Relaxed surfaces of Ni10Cu2Zn4N3 (I4/mmm)

Miller indices refer to the conventional cell with roughly a = 7.3 Å, c = 7.4 Å. A slab's termination, or an adsorbate's site, needn't be the most stable one. Unless it was free, the lattice is the bulk crystal's, which may come from another functional.

A (001) slab (4 Cu, 6 N, 20 Ni and 8 Zn atoms), relaxed in r2SCAN with the first 8 atoms held:
38
Lattice="7.3639 0 0 0 7.3639 0 0 0 21.4272" pbc="T T F"
Cu 3.682 3.682 10.647
Ni 3.682 0 10.78
Zn 1.841 1.841 10.78
Zn 5.523 1.841 10.78
Ni 0 3.682 10.78
Zn 1.841 5.523 10.78
Zn 5.523 5.523 10.78
Cu 0 0 10.914
Ni 3.682 0 7.123
Zn 1.901 1.901 7.144
Zn 5.463 1.901 7.144
Ni 0 3.682 7.123
Zn 1.901 5.463 7.144
Zn 5.463 5.463 7.144
Cu 3.682 3.682 7.27
N 0 0 8.885
Ni 1.823 0 8.885
N 3.682 0 8.914
Ni 5.541 0 8.885
Ni 0 1.823 8.885
Ni 3.682 1.868 8.944
N 0 3.682 8.914
Ni 1.868 3.682 8.944
Ni 5.496 3.682 8.944
Ni 0 5.541 8.885
Ni 3.682 5.496 8.944
Ni 1.868 0 12.533
Ni 5.496 0 12.533
Ni 0 1.868 12.533
Ni 3.682 1.856 12.55
Ni 1.856 3.682 12.55
Ni 5.508 3.682 12.55
Ni 0 5.496 12.533
Ni 3.682 5.508 12.55
N 3.682 0 12.691
N 0 3.682 12.691
N 3.682 3.682 12.755
Cu 0 0 13.954

A (001) slab with N added as an adsorbate (4 Cu, 7 N, 20 Ni and 8 Zn atoms), relaxed in r2SCAN with the first 20 atoms held:
39
Lattice="7.3639 0 0 0 7.3639 0 0 0 21.4272" pbc="T T F"
Cu 0 0 6.224
N 3.682 3.682 7.422
N 3.682 0 7.486
N 0 3.682 7.486
Ni 1.868 0 7.644
Ni 5.496 0 7.644
Ni 0 1.868 7.644
Ni 3.682 1.856 7.627
Ni 1.856 3.682 7.627
Ni 5.508 3.682 7.627
Ni 0 5.496 7.644
Ni 3.682 5.508 7.627
Cu 0 0 9.263
Ni 3.682 0 9.397
Zn 1.841 1.841 9.397
Zn 5.523 1.841 9.397
Ni 0 3.682 9.397
Zn 1.841 5.523 9.397
Zn 5.523 5.523 9.397
Cu 3.682 3.682 9.53
Ni 3.682 1.833 11.199
Ni 1.862 3.675 11.213
Ni 5.502 3.675 11.213
Ni 1.812 7.358 11.229
Ni 5.552 7.358 11.229
N 0 0 11.272
N 0 3.672 11.267
Ni 0 5.536 11.317
Ni 3.682 5.482 11.312
N 3.682 7.341 11.25
Ni 0 1.817 11.431
Cu 3.682 3.636 12.953
Zn 1.905 5.451 13.005
Zn 5.459 5.451 13.005
Ni 3.682 0.043 13.081
Zn 1.793 1.952 13.123
Zn 5.571 1.952 13.123
Ni 0 3.74 13.066
N 3.682 1.758 13.691

A (001) slab with O added as an adsorbate (4 Cu, 6 N, 20 Ni, 1 O and 8 Zn atoms), relaxed in r2SCAN with the first 20 atoms held:
39
Lattice="7.3639 0 0 0 7.3639 0 0 0 21.4272" pbc="T T F"
Cu 0 0 6.224
N 3.682 3.682 7.422
N 3.682 0 7.486
N 0 3.682 7.486
Ni 1.868 0 7.644
Ni 5.496 0 7.644
Ni 0 1.868 7.644
Ni 3.682 1.856 7.627
Ni 1.856 3.682 7.627
Ni 5.508 3.682 7.627
Ni 0 5.496 7.644
Ni 3.682 5.508 7.627
Cu 0 0 9.263
Ni 3.682 0 9.397
Zn 1.841 1.841 9.397
Zn 5.523 1.841 9.397
Ni 0 3.682 9.397
Zn 1.841 5.523 9.397
Zn 5.523 5.523 9.397
Cu 3.682 3.682 9.53
Ni 1.874 -0.001 11.147
Ni 3.664 1.866 11.237
Ni 5.505 3.682 11.225
Ni 3.665 5.497 11.238
N 0.046 0 11.273
N 3.745 -0.001 11.262
Ni 0.037 1.826 11.286
N 0.014 3.682 11.261
Ni 1.883 3.682 11.308
Ni 0.037 5.538 11.285
Ni 5.581 0 11.355
Cu 3.647 3.681 12.894
Zn 5.494 1.945 13.008
Zn 5.494 5.418 13.009
Ni 3.798 0 13.075
Ni 0.028 3.682 13.058
Zn 1.761 1.764 13.176
Zn 1.761 5.6 13.177
O 2.153 0 13.942

A (001) slab (4 Cu, 6 N, 20 Ni and 8 Zn atoms), relaxed in HSE06+D4 with the first 20 atoms held:
38
Lattice="7.3639 0 0 0 7.3639 0 0 0 21.4272" pbc="T T F"
Cu 0 0 6.224
N 3.682 3.682 7.422
N 3.682 0 7.486
N 0 3.682 7.486
Ni 1.868 0 7.644
Ni 5.496 0 7.644
Ni 0 1.868 7.644
Ni 3.682 1.856 7.627
Ni 1.856 3.682 7.627
Ni 5.508 3.682 7.627
Ni 0 5.496 7.644
Ni 3.682 5.508 7.627
Cu 0 0 9.263
Ni 3.682 0 9.397
Zn 1.841 1.841 9.397
Zn 5.523 1.841 9.397
Ni 0 3.682 9.397
Zn 1.841 5.523 9.397
Zn 5.523 5.523 9.397
Cu 3.682 3.682 9.53
N 0 0 11.237
Ni 3.682 1.85 11.208
Ni 1.85 3.682 11.208
Ni 5.514 3.682 11.208
Ni 3.682 5.514 11.208
Ni 1.823 0 11.262
N 3.682 0 11.26
Ni 5.541 0 11.262
Ni 0 1.823 11.262
N 0 3.682 11.26
Ni 0 5.541 11.262
Zn 1.876 1.876 12.923
Zn 5.488 1.876 12.923
Cu 3.682 3.682 12.871
Zn 1.876 5.488 12.923
Zn 5.488 5.488 12.923
Ni 3.682 0 13.043
Ni 0 3.682 13.043

A (001) slab with N added as an adsorbate (4 Cu, 7 N, 20 Ni and 8 Zn atoms), relaxed in HSE06+D4 with the first 20 atoms held:
39
Lattice="7.3639 0 0 0 7.3639 0 0 0 21.4272" pbc="T T F"
Cu 0 0 6.224
N 3.682 3.682 7.422
N 3.682 0 7.486
N 0 3.682 7.486
Ni 1.868 0 7.644
Ni 5.496 0 7.644
Ni 0 1.868 7.644
Ni 3.682 1.856 7.627
Ni 1.856 3.682 7.627
Ni 5.508 3.682 7.627
Ni 0 5.496 7.644
Ni 3.682 5.508 7.627
Cu 0 0 9.263
Ni 3.682 0 9.397
Zn 1.841 1.841 9.397
Zn 5.523 1.841 9.397
Ni 0 3.682 9.397
Zn 1.841 5.523 9.397
Zn 5.523 5.523 9.397
Cu 3.682 3.682 9.53
Ni 3.682 1.813 11.174
Ni 1.844 3.669 11.203
Ni 5.519 3.669 11.203
N 3.682 7.347 11.229
N 0 7.357 11.233
Ni 1.807 7.359 11.192
Ni 5.557 7.359 11.192
N 0 3.662 11.279
Ni 0 5.529 11.305
Ni 3.682 5.499 11.287
Ni 0 1.807 11.386
Cu 3.682 3.638 12.926
Zn 1.89 5.483 12.905
Zn 5.474 5.483 12.905
Zn 1.819 1.886 13.012
Zn 5.545 1.886 13.012
Ni 3.682 0.046 13.053
Ni 0 3.707 13.064
N 3.682 1.739 13.666

A (001) slab with O added as an adsorbate (4 Cu, 6 N, 20 Ni, 1 O and 8 Zn atoms), relaxed in HSE06+D4 with the first 20 atoms held:
39
Lattice="7.3639 0 0 0 7.3639 0 0 0 21.4272" pbc="T T F"
Cu 0 0 6.224
N 3.682 3.682 7.422
N 3.682 0 7.486
N 0 3.682 7.486
Ni 1.868 0 7.644
Ni 5.496 0 7.644
Ni 0 1.868 7.644
Ni 3.682 1.856 7.627
Ni 1.856 3.682 7.627
Ni 5.508 3.682 7.627
Ni 0 5.496 7.644
Ni 3.682 5.508 7.627
Cu 0 0 9.263
Ni 3.682 0 9.397
Zn 1.841 1.841 9.397
Zn 5.523 1.841 9.397
Ni 0 3.682 9.397
Zn 1.841 5.523 9.397
Zn 5.523 5.523 9.397
Cu 3.682 3.682 9.53
Ni 1.884 -0.001 11.116
N 0.052 0 11.227
N 3.757 -0.001 11.243
Ni 3.666 1.854 11.215
Ni 5.537 3.682 11.204
Ni 3.667 5.509 11.216
Ni 5.587 0 11.341
Ni 0.052 1.828 11.261
N 0.034 3.682 11.261
Ni 1.882 3.682 11.294
Ni 0.052 5.536 11.26
Zn 5.532 1.924 12.901
Cu 3.666 3.681 12.862
Zn 5.533 5.44 12.901
Ni 0.044 3.682 13.049
Ni 3.81 0 13.053
Zn 1.766 1.72 13.064
Zn 1.766 5.644 13.065
O 2.178 0 13.895
